Relaxed crystal structures

Th2BP (R-3m), relaxed in r2SCAN:
{"group": "R-3m", "cell": {"a": 4.05, "c": 20.123}, "sites": [["Th", "6c", 0, 0, 0.2432], ["P", "3a", 0, 0, 0], ["B", "3b", 0, 0, 0.5]]}

ThHf2 (P6/mmm), relaxed in r2SCAN:
{"group": "P6/mmm", "cell": {"a": 5.206, "c": 3.349}, "sites": [["Th", "1a", 0, 0, 0], ["Hf", "2d", "1/3", "2/3", 0.5]]}

Th6PtAu2 (P-62m), relaxed in r2SCAN:
{"group": "P-62m", "cell": {"a": 8.725, "c": 3.749}, "sites": [["Th", "3f", 0.256, 0, 0], ["Th", "3g", 0.5886, 0, 0.5], ["Au", "2c", "1/3", "2/3", 0], ["Pt", "1b", 0, 0, 0.5]]}

Th4ReAu (I422), relaxed in r2SCAN:
{"group": "I422", "cell": {"a": 7.329, "c": 6.015}, "sites": [["Th", "8j", 0.1665, 0.6665, 0.25], ["Re", "2a", 0, 0, 0], ["Au", "2b", 0, 0, 0.5]]}

Th2HfSi2 (P4/mbm), relaxed in r2SCAN:
{"group": "P4/mbm", "cell": {"a": 7.3, "c": 4.393}, "sites": [["Hf", "2a", 0, 0, 0], ["Th", "4h", 0.1809, 0.6809, 0.5], ["Si", "4g", 0.3786, 0.8786, 0]]}
